Relaxed structures from a DFT study of Ga on Si's site next to N on Si's site in Si (Fd-3m)

They can include metastable forms and reference structures, such as a clean host or a free molecule. Learned potentials proposed many of the starting structures, and made any amorphous part.

A periodic cell (GaNSi254), relaxed in HSE06:
256
Lattice="-10.8781 10.8781 10.8781 10.8781 -10.8781 10.8781 10.8781 10.8781 -10.8781" pbc="T T T"
Si 9.518 9.517 -9.518
Si 10.882 8.16 -8.158
Si 8.159 10.877 -8.157
Si 9.53 6.804 -6.793
Si 6.814 9.516 -6.784
Si 5.447 5.439 -5.438
Si 10.886 5.447 -5.427
Si 8.188 8.162 -5.412
Si 4.082 4.082 -4.077
Si 9.525 4.084 -4.074
Si 14.959 4.099 -4.059
Si 6.809 6.8 -4.073
Si 12.248 6.809 -4.063
Si 4.081 9.519 -4.079
Si 6.793 12.243 -4.091
Si 9.562 9.52 -4.036
Si 5.447 2.721 -2.72
Si 10.886 2.731 -2.711
Si 2.721 5.441 -2.717
Si 8.175 5.448 -2.71
Si 13.606 5.473 -2.685
Si 5.442 8.159 -2.718
Si 2.72 10.88 -2.72
Si 8.152 10.882 -2.73
Si 5.435 13.624 -2.749
Si 2.716 16.306 -2.713
Si 10.952 8.171 -2.646
Si 4.083 1.36 -1.361
Si 9.53 1.365 -1.354
Si 14.956 1.358 -1.359
Si 1.363 4.076 -1.361
Si 6.809 4.085 -1.358
Si 17.687 4.066 -1.369
Si 4.081 6.801 -1.357
Si 1.361 9.519 -1.359
Si 6.802 9.52 -1.36
Si 9.508 12.235 -1.378
Si 4.081 12.252 -1.375
Si 1.354 14.945 -1.354
Si 4.077 17.676 -1.363
Si 1.359 20.392 -1.361
Si 12.248 4.095 -1.35
Si 9.541 6.812 -1.346
Si 5.447 0.007 0
Si 10.882 0 0.002
Si 16.314 -0.002 0.003
Si 2.722 2.718 -0.001
Si 8.188 2.746 0.003
Si 13.601 2.722 0.003
Si 0.004 5.436 0
Si 5.442 5.44 0.001
Si 10.952 5.512 0.013
Si 2.721 8.162 0.003
Si 8.165 8.164 0.006
Si -0.003 10.875 0.003
Si 5.439 10.885 -0.008
Si 10.867 10.886 -0.017
Si 2.719 13.593 0.002
Si 2.713 19.029 0
Si 4.075 -1.356 1.357
Si 9.518 -1.359 1.358
Si 14.953 -1.362 1.364
Si 1.351 1.368 1.359
Si 6.814 1.374 1.358
Si 12.239 1.361 1.362
Si 17.676 1.358 1.361
Si 4.081 4.079 1.36
Si 9.562 4.122 1.361
Si 14.961 4.086 1.356
Si 1.361 6.8 1.361
Si 6.802 6.798 1.362
Si 12.349 6.902 1.38
Si 4.082 9.522 1.364
Si 9.528 9.521 1.363
Si 1.358 12.236 1.362
Si 6.8 12.238 1.356
Si 4.079 14.957 1.358
Si 1.345 17.661 1.358
Si 5.435 -2.716 2.718
Si 16.325 -2.72 2.726
Si 2.714 0.005 2.718
Si 8.159 0.002 2.719
Si 13.592 -0.001 2.725
Si -0.013 2.732 2.719
Si 5.437 2.715 2.72
Si 10.878 2.722 2.722
Si 16.314 2.722 2.716
Si 2.72 5.438 2.721
Si 8.152 5.428 2.723
Si 13.595 5.439 2.722
Si 10.867 8.141 2.728
Si -0.003 8.161 2.716
Si 5.439 8.151 2.726
Si -2.72 10.88 2.722
Si 2.72 10.883 2.725
Si 8.159 10.876 2.718
Si -0.003 13.597 2.722
Si 5.439 13.596 2.717
Si -2.709 16.324 2.723
Si 2.718 16.316 2.719
Si 4.078 -4.078 4.078
Si 14.961 -4.081 4.08
Si 1.361 -1.357 4.08
Si 6.798 -1.359 4.078
Si 12.229 -1.36 4.088
Si -1.364 1.364 4.08
Si 4.076 1.358 4.08
Si 9.514 1.36 4.084
Si 14.955 1.361 4.078
Si 1.355 4.083 4.08
Si 6.793 4.067 4.085
Si 12.235 4.078 4.082
Si -1.376 6.809 4.069
Si 4.081 6.783 4.094
Si 9.508 6.78 4.077
Si 1.358 9.521 4.078
Si 6.8 9.514 4.08
Si 12.212 9.453 4.105
Si -1.359 12.24 4.082
Si 4.079 12.246 4.088
Si -4.061 14.967 4.077
Si 1.359 14.961 4.084
Si 6.8 14.954 4.076
Si 2.723 -2.717 5.442
Si 8.161 -2.72 5.435
Si 13.6 -2.72 5.438
Si 0 0.002 5.442
Si 5.436 -0.003 5.442
Si 16.315 0 5.435
Si -2.728 2.731 5.431
Si 2.717 2.719 5.442
Si 13.595 2.722 5.439
Si -0.012 5.447 5.431
Si 10.873 5.432 5.444
Si 13.589 8.141 5.45
Si -2.793 8.171 5.365
Si 2.719 8.16 5.435
Si 8.159 8.151 5.44
Si -5.422 10.886 5.45
Si -0.003 10.88 5.439
Si 5.439 10.876 5.438
Si 10.879 10.872 5.438
Si -2.713 13.602 5.444
Si 5.439 16.314 5.435
Si 10.865 -0.001 5.452
Si 8.15 2.711 5.451
Si 5.435 5.409 5.466
Si 2.72 13.611 5.452
Si 6.808 -4.089 6.786
Si 12.241 -4.081 6.796
Si 4.083 -1.364 6.806
Si 9.498 -1.362 6.819
Si 6.788 1.349 6.815
Si 1.357 1.362 6.798
Si 12.233 1.36 6.803
Si 4.078 4.035 6.842
Si -1.365 4.084 6.792
Si 9.513 4.072 6.804
Si 14.956 4.122 6.755
Si -4.093 6.812 6.776
Si 1.354 6.804 6.787
Si 6.797 6.788 6.805
Si 12.24 6.78 6.809
Si -1.403 9.52 6.755
Si 4.079 9.517 6.799
Si 9.516 9.515 6.801
Si -4.061 12.235 6.809
Si 1.359 12.242 6.803
Si 6.8 12.235 6.796
Si 5.454 -2.735 8.147
Si -2.729 5.448 8.142
Si 2.716 5.446 8.148
Si -0.027 8.162 8.129
Si 8.166 -5.447 8.151
Si 10.882 -2.72 8.156
Si 2.717 0.002 8.159
Si 8.124 -0.009 8.193
Si 5.426 2.645 8.232
Si -0.005 2.724 8.152
Si 10.866 2.711 8.167
Si 8.149 5.422 8.168
Si -5.445 8.164 8.152
Si 5.438 8.155 8.16
Si 10.877 8.151 8.158
Si -8.157 10.876 8.158
Si -2.709 10.882 8.165
Si 2.718 10.877 8.158
Si 8.156 10.876 8.161
Si 5.439 13.593 8.156
Si 9.531 -4.089 9.509
Si 9.502 1.349 9.529
Si -4.081 4.085 9.508
Si 1.362 4.089 9.5
Si 6.785 4.057 9.532
Si -1.366 6.8 9.508
Si 4.077 6.795 9.518
Si 9.512 6.788 9.52
Si -4.079 9.52 9.515
Si 1.345 9.516 9.503
Si 6.796 9.516 9.521
Si 4.106 -4.04 9.558
Si 6.759 -1.387 9.558
Si 1.471 -1.34 9.622
Si 4.059 1.248 9.622
Si 8.161 -8.163 10.878
Si 5.454 -5.451 10.863
Si 8.17 -2.735 10.863
Si 8.085 2.645 10.891
Si -2.719 2.721 10.87
Si 2.711 2.73 10.861
Si -5.44 5.44 10.875
Si -0.002 5.439 10.87
Si 5.433 5.432 10.884
Si 10.851 5.409 10.882
Si -2.721 8.159 10.875
Si 2.713 8.158 10.87
Si 8.157 8.155 10.879
Si -10.877 10.875 10.878
Si 3.017 -2.541 11.057
Si 5.26 -0.298 11.057
N 4.288 -1.569 12.029
Si 9.498 -6.779 12.236
Si 6.759 -4.04 12.211
Si 9.511 -1.364 12.234
Si 1.334 1.385 12.172
Si 9.475 4.035 12.239
Si -1.363 4.082 12.235
Si 4.076 4.069 12.241
Si -4.082 6.801 12.236
Si 1.359 6.797 12.234
Si 6.799 6.795 12.24
Si 6.695 1.248 12.258
Si 5.26 -2.541 13.3
Si 8.124 -5.405 13.589
Si 0.001 2.718 13.592
Si 5.456 2.73 13.606
Si -2.722 5.441 13.596
Si 2.721 5.438 13.596
Si 0.001 8.158 13.595
Ga 2.641 0.078 13.676
Si 4.059 -3.976 14.846
Si 6.695 -1.34 14.846
Si 6.788 -6.783 14.947
Si -1.355 1.356 14.954
Si 4.145 1.385 14.983
Si 1.363 4.074 14.954
Si -1.357 6.797 14.954
Si 5.426 -5.366 16.243
Si -2.716 2.715 16.313
Si 2.725 2.718 16.316
Si 0.004 5.436 16.313
Si 4.076 -1.357 17.667
Si 1.363 1.356 17.672
Si -1.354 4.073 17.671
Si 0.004 2.715 19.033
Si -1.357 1.357 20.395

A periodic cell (GaNSi254), relaxed in DD-r2SCAN (8.5% exact exchange):
256
Lattice="-10.8755 10.8755 10.8755 10.8755 -10.8755 10.8755 10.8755 10.8755 -10.8755" pbc="T T T"
Si 9.516 9.514 -9.516
Si 10.879 8.157 -8.156
Si 8.157 10.874 -8.155
Si 9.526 6.801 -6.792
Si 6.812 9.513 -6.783
Si 5.445 5.437 -5.437
Si 10.883 5.445 -5.426
Si 8.185 8.159 -5.412
Si 4.081 4.081 -4.075
Si 9.522 4.083 -4.073
Si 14.955 4.097 -4.059
Si 6.807 6.798 -4.073
Si 12.245 6.806 -4.063
Si 4.079 9.516 -4.079
Si 6.792 12.24 -4.089
Si 9.559 9.517 -4.036
Si 5.445 2.72 -2.719
Si 10.883 2.73 -2.711
Si 2.72 5.44 -2.716
Si 8.173 5.447 -2.709
Si 13.602 5.469 -2.687
Si 5.441 8.157 -2.718
Si 2.719 10.877 -2.72
Si 8.15 10.879 -2.729
Si 5.434 13.62 -2.748
Si 2.715 16.303 -2.713
Si 10.949 8.169 -2.647
Si 4.082 1.36 -1.361
Si 9.526 1.364 -1.355
Si 14.952 1.358 -1.359
Si 1.362 4.075 -1.36
Si 6.807 4.083 -1.358
Si 17.682 4.065 -1.369
Si 4.08 6.799 -1.357
Si 1.36 9.517 -1.359
Si 6.8 9.517 -1.36
Si 4.08 12.249 -1.375
Si 9.507 12.232 -1.377
Si 1.353 14.942 -1.355
Si 4.076 17.672 -1.363
Si 12.245 4.093 -1.35
Si 9.538 6.81 -1.346
Si 5.445 0.006 0
Si 10.879 0 0.001
Si 16.309 -0.002 0.003
Si 2.721 2.717 -0.001
Si 8.185 2.744 0.003
Si 13.597 2.721 0.003
Si 19.034 2.714 0
Si 0.004 5.434 0
Si 5.441 5.438 0.001
Si 10.949 5.509 0.012
Si 2.72 8.159 0.003
Si 8.163 8.162 0.005
Si -0.003 10.872 0.003
Si 5.437 10.881 -0.008
Si 10.866 10.883 -0.016
Si 2.718 13.59 0.001
Si 2.712 19.024 0
Si 0 21.748 -0.001
Si 4.074 -1.356 1.357
Si 9.516 -1.359 1.358
Si 14.95 -1.363 1.363
Si 1.351 1.367 1.359
Si 6.812 1.373 1.357
Si 12.236 1.36 1.362
Si 17.671 1.358 1.361
Si 4.079 4.078 1.36
Si 9.559 4.12 1.361
Si 14.957 4.085 1.355
Si 1.36 6.798 1.361
Si 6.8 6.796 1.361
Si 12.346 6.899 1.379
Si 4.08 9.519 1.363
Si 9.525 9.519 1.363
Si 1.358 12.233 1.362
Si 6.798 12.235 1.355
Si 4.077 14.953 1.358
Si 1.344 17.657 1.357
Si 5.434 -2.716 2.717
Si 16.32 -2.72 2.725
Si 2.713 0.004 2.718
Si 8.157 0.001 2.718
Si 13.589 -0.002 2.724
Si -0.013 2.731 2.718
Si 5.436 2.714 2.72
Si 10.876 2.721 2.721
Si 16.31 2.721 2.716
Si 2.719 5.436 2.721
Si 8.15 5.427 2.722
Si 13.592 5.437 2.721
Si 5.437 8.148 2.725
Si 10.866 8.141 2.726
Si -0.004 8.159 2.716
Si -2.72 10.877 2.721
Si 2.719 10.88 2.724
Si 8.157 10.873 2.717
Si -0.003 13.593 2.721
Si 5.438 13.593 2.716
Si -2.71 16.318 2.722
Si 2.716 16.312 2.718
Si 4.076 -4.078 4.077
Si 14.957 -4.08 4.079
Si 1.361 -1.358 4.079
Si 6.796 -1.359 4.077
Si 12.227 -1.36 4.086
Si -1.364 1.363 4.079
Si 4.075 1.357 4.079
Si 9.511 1.36 4.083
Si 14.951 1.36 4.077
Si 1.354 4.082 4.079
Si 6.792 4.067 4.084
Si 12.232 4.077 4.08
Si -1.376 6.806 4.068
Si 4.08 6.781 4.093
Si 9.507 6.779 4.076
Si 1.358 9.518 4.076
Si 6.798 9.511 4.079
Si 12.209 9.454 4.104
Si -1.36 12.236 4.08
Si 4.078 12.242 4.086
Si -4.062 14.962 4.076
Si 1.358 14.957 4.083
Si 6.797 14.95 4.075
Si 2.721 -2.717 5.441
Si 8.159 -2.72 5.433
Si 13.596 -2.72 5.437
Si 0 0.002 5.44
Si 5.434 -0.004 5.441
Si 10.863 -0.001 5.45
Si 16.312 0 5.434
Si -2.728 2.73 5.43
Si 2.716 2.718 5.44
Si 8.148 2.711 5.449
Si 13.591 2.721 5.437
Si -0.012 5.445 5.43
Si 10.87 5.431 5.442
Si 8.156 8.148 5.439
Si 13.586 8.14 5.447
Si -2.792 8.169 5.364
Si 2.718 8.157 5.434
Si -5.423 10.882 5.446
Si -0.003 10.877 5.437
Si 5.438 10.872 5.437
Si 10.875 10.87 5.438
Si -2.713 13.598 5.442
Si 2.719 13.606 5.45
Si 8.158 13.59 5.434
Si 5.437 16.31 5.433
Si 5.434 5.408 5.464
Si 6.806 -4.089 6.784
Si 12.237 -4.08 6.794
Si 4.082 -1.364 6.804
Si 9.496 -1.362 6.816
Si 6.787 1.349 6.813
Si 1.357 1.361 6.797
Si 12.23 1.36 6.801
Si 4.076 4.034 6.839
Si -1.365 4.083 6.791
Si 9.51 4.071 6.802
Si 14.952 4.12 6.754
Si -4.092 6.81 6.774
Si 1.353 6.801 6.786
Si 6.795 6.786 6.803
Si 12.237 6.78 6.806
Si -1.402 9.517 6.754
Si 4.077 9.514 6.797
Si 9.512 9.512 6.8
Si -4.062 12.232 6.806
Si 1.358 12.239 6.801
Si 6.797 12.231 6.794
Si 8.163 -5.446 8.149
Si 5.452 -2.735 8.145
Si -2.729 5.447 8.14
Si 2.715 5.443 8.147
Si -0.027 8.159 8.128
Si 10.879 -2.72 8.154
Si 2.716 0.001 8.157
Si 8.124 -0.009 8.189
Si 5.425 2.644 8.229
Si -0.005 2.723 8.15
Si 10.863 2.711 8.165
Si 8.147 5.42 8.166
Si 10.874 8.148 8.156
Si -5.444 8.162 8.15
Si 5.436 8.153 8.157
Si -8.156 10.873 8.156
Si -2.71 10.879 8.162
Si 2.716 10.874 8.156
Si 8.153 10.873 8.159
Si 5.437 13.589 8.154
Si 9.528 -4.089 9.506
Si 9.5 1.348 9.526
Si -4.08 4.083 9.505
Si 1.361 4.086 9.499
Si 6.783 4.055 9.529
Si -1.366 6.798 9.505
Si 4.076 6.793 9.516
Si 9.51 6.786 9.517
Si -4.079 9.517 9.513
Si 1.344 9.513 9.501
Si 6.794 9.513 9.519
Si 12.234 9.511 9.515
Si 4.104 -4.042 9.553
Si 6.759 -1.386 9.553
Si 1.471 -1.341 9.619
Si 4.058 1.247 9.619
Si 5.452 -5.45 10.86
Si 8.168 -2.735 10.86
Si 8.084 2.644 10.888
Si -2.719 2.72 10.867
Si 2.711 2.727 10.86
Si -5.439 5.438 10.872
Si -0.002 5.437 10.867
Si 5.432 5.431 10.881
Si 10.849 5.408 10.879
Si -2.72 8.157 10.872
Si 2.712 8.156 10.868
Si 8.155 8.153 10.876
Si 3.017 -2.544 11.051
Si 5.261 -0.299 11.051
N 4.297 -1.579 12.016
Si 9.496 -6.779 12.233
Si 6.759 -4.042 12.209
Si 9.509 -1.364 12.231
Si 1.333 1.385 12.173
Si 9.473 4.034 12.236
Si -1.363 4.081 12.231
Si 4.074 4.068 12.238
Si -4.082 6.799 12.233
Si 1.358 6.795 12.231
Si 6.797 6.793 12.237
Si 6.694 1.247 12.254
Si 5.261 -2.544 13.296
Si 8.124 -5.406 13.586
Si -0.001 2.719 13.59
Si 5.453 2.727 13.602
Si -2.722 5.44 13.592
Si 2.72 5.436 13.593
Si 0 8.156 13.592
Ga 2.619 0.099 13.693
Si 4.058 -3.976 14.842
Si 6.694 -1.341 14.842
Si 6.787 -6.782 14.943
Si -1.357 1.356 14.951
Si 4.139 1.384 14.979
Si 1.362 4.074 14.951
Si -1.357 6.796 14.951
Si 5.425 -5.366 16.239
Si 2.723 2.719 16.313
Si 0.003 5.435 16.309
Si 4.074 -1.357 17.663
Si 1.362 1.356 17.669
Si -1.354 4.072 17.667
Si 0.003 2.714 19.03
Si -1.357 1.356 20.391

A periodic cell (GaNSi254), relaxed in r2SCAN:
256
Lattice="-10.8885 10.8885 10.8885 10.8885 -10.8885 10.8885 10.8885 10.8885 -10.8885" pbc="T T T"
Si 9.527 9.525 -9.527
Si 10.892 8.167 -8.166
Si 8.167 10.887 -8.165
Si 9.538 6.809 -6.8
Si 6.82 9.525 -6.791
Si 5.451 5.443 -5.443
Si 10.896 5.452 -5.433
Si 8.195 8.169 -5.418
Si 4.086 4.085 -4.081
Si 9.533 4.088 -4.078
Si 14.973 4.102 -4.064
Si 6.815 6.806 -4.078
Si 12.259 6.814 -4.068
Si 4.084 9.527 -4.084
Si 6.8 12.254 -4.094
Si 9.57 9.528 -4.041
Si 5.441 13.636 -2.751
Si 5.451 2.723 -2.722
Si 10.896 2.733 -2.714
Si 2.724 5.446 -2.72
Si 8.182 5.453 -2.713
Si 13.618 5.476 -2.69
Si 5.447 8.167 -2.721
Si 10.961 8.178 -2.65
Si 2.722 10.89 -2.723
Si 8.16 10.892 -2.732
Si 2.718 16.322 -2.716
Si 4.087 1.361 -1.363
Si 9.538 1.366 -1.357
Si 14.97 1.359 -1.36
Si 1.363 4.08 -1.362
Si 6.815 4.088 -1.36
Si 12.259 4.098 -1.351
Si 17.703 4.07 -1.371
Si 4.085 6.807 -1.359
Si 1.362 9.528 -1.36
Si 6.808 9.529 -1.362
Si 9.518 12.247 -1.378
Si 4.085 12.263 -1.376
Si 1.355 14.96 -1.357
Si 4.081 17.693 -1.364
Si 9.549 6.818 -1.348
Si 5.451 0.006 0
Si 10.892 0 0.001
Si 16.329 -0.002 0.003
Si 2.724 2.721 -0.001
Si 8.195 2.747 0.003
Si 13.613 2.724 0.003
Si 19.057 2.717 0
Si 0.004 5.441 0
Si 5.447 5.445 0.001
Si 10.961 5.516 0.012
Si 2.723 8.169 0.003
Si 8.172 8.171 0.005
Si -0.003 10.885 0.003
Si 5.444 10.894 -0.008
Si 2.721 13.606 0.001
Si 2.715 19.046 0
Si 0 21.774 -0.001
Si 4.079 -1.358 1.359
Si 9.527 -1.361 1.359
Si 14.967 -1.364 1.365
Si 1.353 1.368 1.361
Si 6.82 1.375 1.359
Si 12.251 1.361 1.363
Si 17.692 1.359 1.362
Si 4.084 4.082 1.361
Si 9.57 4.124 1.362
Si 14.975 4.089 1.357
Si 1.362 6.806 1.362
Si 6.808 6.804 1.363
Si 12.36 6.907 1.38
Si 4.085 9.53 1.365
Si 9.537 9.53 1.364
Si 1.359 12.247 1.363
Si 6.806 12.25 1.357
Si 4.082 14.971 1.359
Si 1.346 17.678 1.359
Si 5.44 -2.72 2.721
Si 16.34 -2.723 2.729
Si 2.717 0.004 2.721
Si 8.167 0.001 2.722
Si 13.605 -0.002 2.727
Si -0.013 2.734 2.722
Si 5.442 2.718 2.723
Si 10.889 2.724 2.725
Si 16.329 2.724 2.719
Si 2.722 5.443 2.724
Si 8.16 5.434 2.726
Si 13.608 5.444 2.724
Si -0.003 8.169 2.719
Si 5.444 8.158 2.729
Si 10.879 8.15 2.73
Si -2.723 10.89 2.724
Si 2.722 10.893 2.727
Si 8.167 10.886 2.72
Si -0.003 13.609 2.725
Si 5.444 13.609 2.72
Si -2.713 16.338 2.726
Si 2.72 16.331 2.722
Si 4.081 -4.083 4.082
Si 14.975 -4.085 4.084
Si 1.362 -1.359 4.084
Si 6.804 -1.36 4.082
Si 12.241 -1.362 4.091
Si -1.366 1.365 4.084
Si 4.08 1.359 4.084
Si 9.523 1.361 4.088
Si 14.969 1.361 4.081
Si 1.356 4.087 4.084
Si 6.8 4.072 4.089
Si 12.247 4.082 4.085
Si -1.377 6.814 4.073
Si 4.085 6.789 4.098
Si 9.518 6.788 4.081
Si 1.359 9.529 4.081
Si 6.806 9.523 4.084
Si 12.225 9.466 4.107
Si -1.361 12.251 4.085
Si 4.083 12.257 4.091
Si -4.067 14.98 4.081
Si 1.36 14.975 4.088
Si 6.806 14.968 4.08
Si 2.725 -2.72 5.447
Si 8.168 -2.723 5.44
Si 13.612 -2.723 5.443
Si 0 0.002 5.447
Si 5.441 -0.004 5.447
Si 16.331 0 5.44
Si -2.731 2.733 5.436
Si 2.719 2.721 5.447
Si 13.607 2.724 5.443
Si 10.883 5.437 5.449
Si -0.012 5.452 5.436
Si -2.795 8.178 5.371
Si 2.721 8.167 5.44
Si 8.166 8.158 5.445
Si -0.003 10.89 5.443
Si 5.444 10.885 5.443
Si 10.889 10.883 5.443
Si -2.716 13.614 5.449
Si 8.168 13.606 5.44
Si 5.444 16.329 5.44
Si 10.875 -0.001 5.456
Si 8.157 2.714 5.456
Si 5.441 5.415 5.47
Si 13.602 8.15 5.453
Si -5.43 10.896 5.453
Si 2.722 13.622 5.457
Si 6.814 -4.093 6.793
Si 12.252 -4.085 6.802
Si 4.086 -1.365 6.812
Si 9.508 -1.364 6.824
Si 1.358 1.363 6.805
Si 6.795 1.35 6.821
Si 12.244 1.361 6.809
Si 4.081 4.04 6.847
Si -1.367 4.088 6.799
Si 9.522 4.076 6.81
Si 14.969 4.124 6.762
Si -4.097 6.818 6.783
Si 1.355 6.809 6.794
Si 6.803 6.794 6.811
Si 12.251 6.788 6.814
Si -1.403 9.528 6.762
Si 4.082 9.525 6.805
Si 9.524 9.523 6.808
Si -4.067 12.247 6.814
Si 6.806 12.246 6.802
Si 1.359 12.253 6.809
Si -2.732 5.453 8.15
Si -0.027 8.169 8.137
Si 8.173 -5.452 8.159
Si 5.459 -2.738 8.155
Si 10.892 -2.723 8.163
Si 2.72 0.001 8.166
Si 8.134 -0.009 8.198
Si 5.431 2.648 8.238
Si -0.005 2.726 8.16
Si 10.876 2.714 8.175
Si 2.718 5.45 8.156
Si 8.156 5.427 8.176
Si -5.451 8.171 8.16
Si 5.443 8.162 8.167
Si 10.887 8.158 8.166
Si -8.165 10.886 8.165
Si -2.713 10.892 8.172
Si 2.72 10.887 8.165
Si 8.163 10.886 8.169
Si 5.444 13.606 8.163
Si 9.539 -4.093 9.518
Si 9.511 1.35 9.537
Si -4.085 4.088 9.517
Si 1.363 4.091 9.51
Si 6.792 4.06 9.54
Si -1.367 6.806 9.517
Si 4.081 6.801 9.527
Si 9.521 6.794 9.529
Si -4.083 9.529 9.524
Si 1.346 9.525 9.512
Si 6.802 9.525 9.53
Si 12.248 9.523 9.526
Si 4.108 -4.046 9.565
Si 6.767 -1.387 9.565
Si 1.471 -1.342 9.63
Si 4.063 1.25 9.63
Si 5.459 -5.456 10.873
Si 8.177 -2.738 10.873
Si -0.009 0.007 10.873
Si 8.094 2.648 10.901
Si -2.723 2.723 10.881
Si 2.714 2.73 10.873
Si -5.446 5.445 10.885
Si -0.002 5.443 10.881
Si 5.438 5.437 10.894
Si 10.862 5.415 10.891
Si -2.724 8.167 10.885
Si 2.715 8.166 10.881
Si 8.165 8.162 10.889
Si 3.018 -2.547 11.064
Si 5.268 -0.297 11.064
N 4.299 -1.578 12.033
Si 9.508 -6.787 12.247
Si 6.767 -4.046 12.224
Si 9.52 -1.366 12.246
Si 1.336 1.385 12.188
Si -1.364 4.085 12.246
Si -4.086 6.807 12.247
Si 1.36 6.803 12.245
Si 6.702 1.25 12.269
Si 9.485 4.04 12.251
Si 4.079 4.073 12.253
Si 6.805 6.801 12.251
Si 5.268 -2.547 13.314
Si 8.134 -5.413 13.602
Si 0 2.721 13.606
Si 5.459 2.73 13.618
Si -2.725 5.446 13.608
Si 2.723 5.443 13.609
Si 0 8.165 13.608
Ga 2.627 0.094 13.705
Si 4.063 -3.981 14.861
Si 6.702 -1.342 14.861
Si 6.795 -6.79 14.961
Si -1.358 1.357 14.968
Si 4.144 1.385 14.996
Si 1.364 4.079 14.968
Si -1.359 6.804 14.969
Si 5.431 -5.373 16.259
Si 2.726 2.721 16.332
Si 0.003 5.441 16.329
Si 4.079 -1.358 17.684
Si 1.364 1.357 17.69
Si -1.356 4.077 17.688
Si 0.003 2.718 19.052
Si -1.359 1.357 20.415
